Relaxed crystal structures

Be2SeS (P-4m2), relaxed in r2SCANh:
{"group": "P-4m2", "cell": {"a": 3.544, "c": 5.004}, "sites": [["Be", "2g", 0, 0.5, 0.2633], ["Se", "1a", 0, 0, 0], ["S", "1c", 0.5, 0.5, 0.5]]}

PbBe15Se8S8 (Fmm2), relaxed in r2SCANh:
{"group": "Fmm2", "cell": {"a": 14.316, "b": 14.663, "c": 10.188}, "sites": [["Pb", "4a", 0, 0, 0], ["Be", "4a", 0, 0, 0.4728], ["Be", "8b", 0.25, 0.25, 0.4773], ["Be", "8c", 0, 0.239, 0.4766], ["Be", "8d", 0.2453, 0, 0.4701], ["Be", "16e", 0.1268, 0.1332, 0.2177], ["Be", "16e", 0.1275, 0.1263, 0.7058], ["Se", "8d", 0.1213, 0, 0.3372], ["Se", "8d", 0.1419, 0, 0.8208], ["Se", "16e", 0.1273, 0.2465, 0.8485], ["S", "8c", 0, 0.1184, 0.5912], ["S", "8c", 0, 0.1632, 0.1212], ["S", "16e", 0.2484, 0.1262, 0.0896]]}

Be16OSe8S7 (I-42m), relaxed in r2SCANh:
{"group": "I-42m", "cell": {"a": 9.895, "c": 9.876}, "sites": [["Be", "8i", 0.1047, 0.1047, 0.1003], ["Be", "8i", 0.1276, 0.1276, 0.6186], ["Be", "16j", 0.1261, 0.3729, 0.3798], ["O", "2a", 0, 0, 0], ["Se", "16j", 0.0001, 0.2452, 0.2453], ["S", "2b", 0, 0, 0.5], ["S", "4c", 0, 0.5, 0], ["S", "8i", 0.2447, 0.2447, 0.9997]]}

CaBe15Se8S8 (Fmm2), relaxed in r2SCANh:
{"group": "Fmm2", "cell": {"a": 14.331, "b": 14.54, "c": 10.171}, "sites": [["Ca", "4a", 0, 0, 0], ["Be", "4a", 0, 0, 0.4744], ["Be", "8b", 0.25, 0.25, 0.4775], ["Be", "8c", 0, 0.241, 0.4773], ["Be", "8d", 0.2465, 0, 0.4708], ["Be", "16e", 0.1271, 0.1319, 0.2184], ["Be", "16e", 0.1277, 0.1255, 0.7077], ["Se", "8d", 0.1216, 0, 0.3395], ["Se", "8d", 0.1394, 0, 0.8253], ["Se", "16e", 0.1269, 0.247, 0.8485], ["S", "8c", 0, 0.12, 0.5927], ["S", "8c", 0, 0.1548, 0.1176], ["S", "16e", 0.2486, 0.1261, 0.0907]]}

Be15SnSe8S8 (Fmm2), relaxed in r2SCANh:
{"group": "Fmm2", "cell": {"a": 14.242, "b": 14.726, "c": 10.12}, "sites": [["Be", "4a", 0, 0, 0], ["Be", "8b", 0.25, 0.25, 0.0057], ["Be", "8c", 0, 0.2373, 0.003], ["Be", "8d", 0.246, 0, 0.999], ["Be", "16e", 0.1263, 0.126, 0.2353], ["Be", "16e", 0.1267, 0.1329, 0.7437], ["Sn", "4a", 0, 0, 0.5371], ["Se", "8d", 0.1221, 0, 0.8636], ["Se", "8d", 0.1362, 0, 0.3549], ["Se", "16e", 0.1273, 0.2472, 0.3753], ["S", "8c", 0, 0.1177, 0.1187], ["S", "8c", 0, 0.164, 0.6441], ["S", "16e", 0.2493, 0.1256, 0.6181]]}

Be15SnSe8S8 (Cm), no spin, relaxed in r2SCANh:
{"group": "Cm", "cell": {"a": 10.148, "b": 14.662, "c": 8.817, "beta": 126.17}, "sites": [["Be", "2a", 0, 0, 0], ["Be", "4b", 0.2531, 0.2516, 0.4965], ["Be", "4b", -0.0014, 0.2384, -0.0078], ["Be", "2a", 0.2485, 0, 0.495], ["Be", "2a", 0.75, 0, 0.5077], ["Be", "4b", 0.3555, 0.1276, 0.2505], ["Be", "4b", 0.1116, 0.1246, 0.7456], ["Be", "4b", 0.8674, 0.1321, 0.2465], ["Be", "4b", 0.6124, 0.1325, 0.7391], ["Sn", "2a", 0.5579, 0, 0.0433], ["Se", "2a", 0.9885, 0, 0.245], ["Se", "2a", 0.7405, 0, 0.7553], ["Se", "2a", 0.4815, 0, 0.2837], ["Se", "2a", 0.2385, 0, 0.7417], ["Se", "4b", 0.4982, 0.2464, 0.2471], ["Se", "4b", 0.2435, 0.2479, 0.7387], ["S", "4b", 0.1154, 0.1186, -0.0055], ["S", "4b", 0.6361, 0.1611, -0.0131], ["S", "4b", 0.8664, 0.1239, 0.4942], ["S", "4b", 0.3642, 0.1277, 0.4971]]}

HgBe15Se8S8 (Fmm2), relaxed in r2SCANh:
{"group": "Fmm2", "cell": {"a": 14.344, "b": 14.361, "c": 10.143}, "sites": [["Hg", "4a", 0, 0, 0], ["Be", "4a", 0, 0, 0.4994], ["Be", "8b", 0.25, 0.25, 0.4993], ["Be", "8c", 0, 0.2448, 0.5012], ["Be", "8d", 0.2459, 0, 0.4975], ["Be", "16e", 0.1261, 0.1287, 0.2406], ["Be", "16e", 0.1278, 0.1267, 0.7314], ["Se", "8d", 0.1221, 0, 0.3664], ["Se", "8d", 0.1416, 0, 0.85], ["Se", "16e", 0.1259, 0.248, 0.8707], ["S", "8c", 0, 0.1221, 0.6182], ["S", "8c", 0, 0.1434, 0.1349], ["S", "16e", 0.2483, 0.1261, 0.1149]]}

Be16TeSe7S8 (I-42m), relaxed in r2SCANh:
{"group": "I-42m", "cell": {"a": 10.086, "c": 10.075}, "sites": [["Be", "8i", 0.1241, 0.1241, 0.3689], ["Be", "8i", 0.1323, 0.1323, 0.8604], ["Be", "16j", 0.1238, 0.3754, 0.1306], ["Te", "2a", 0, 0, 0], ["Se", "2b", 0, 0, 0.5], ["Se", "4c", 0, 0.5, 0], ["Se", "8i", 0.2481, 0.2481, 0.4997], ["S", "16j", 0.0005, 0.2522, 0.7477]]}

CdBe15Se8S8 (Fmm2), relaxed in r2SCANh:
{"group": "Fmm2", "cell": {"a": 14.334, "b": 14.36, "c": 10.138}, "sites": [["Cd", "4a", 0, 0, 0], ["Be", "4a", 0, 0, 0.4978], ["Be", "8b", 0.25, 0.25, 0.4979], ["Be", "8c", 0, 0.2448, 0.4997], ["Be", "8d", 0.2462, 0, 0.4958], ["Be", "16e", 0.1262, 0.1287, 0.239], ["Be", "16e", 0.1277, 0.1264, 0.7301], ["Se", "8d", 0.1222, 0, 0.3647], ["Se", "8d", 0.1403, 0, 0.8495], ["Se", "16e", 0.1259, 0.248, 0.8691], ["S", "8c", 0, 0.1221, 0.6164], ["S", "8c", 0, 0.1429, 0.1326], ["S", "16e", 0.2484, 0.1261, 0.1135]]}

ZnBe15Se8S8 (Fmm2), relaxed in r2SCANh:
{"group": "Fmm2", "cell": {"a": 14.259, "b": 14.269, "c": 10.079}, "sites": [["Zn", "4a", 0, 0, 0], ["Be", "4a", 0, 0, 0.4995], ["Be", "8b", 0.25, 0.25, 0.4995], ["Be", "8c", 0, 0.2472, 0.5005], ["Be", "8d", 0.2478, 0, 0.4986], ["Be", "16e", 0.1265, 0.1259, 0.7338], ["Be", "16e", 0.1257, 0.1269, 0.2387], ["Se", "8d", 0.1235, 0, 0.3672], ["Se", "8d", 0.1333, 0, 0.859], ["Se", "16e", 0.1255, 0.249, 0.8694], ["S", "8c", 0, 0.1236, 0.618], ["S", "8c", 0, 0.1344, 0.1266], ["S", "16e", 0.2492, 0.1256, 0.1165]]}

MgBe15Se8S8 (Fmm2), relaxed in r2SCANh:
{"group": "Fmm2", "cell": {"a": 14.297, "b": 14.332, "c": 10.113}, "sites": [["Mg", "4a", 0, 0, 0], ["Be", "4a", 0, 0, 0.4955], ["Be", "8b", 0.25, 0.25, 0.4959], ["Be", "8c", 0, 0.2455, 0.497], ["Be", "8d", 0.2472, 0, 0.4938], ["Be", "16e", 0.1261, 0.1281, 0.2361], ["Be", "16e", 0.1271, 0.126, 0.729], ["Se", "8d", 0.1229, 0, 0.3628], ["Se", "8d", 0.1359, 0, 0.8516], ["Se", "16e", 0.1258, 0.2485, 0.8663], ["S", "8c", 0, 0.1227, 0.614], ["S", "8c", 0, 0.1394, 0.1268], ["S", "16e", 0.2489, 0.1258, 0.112]]}
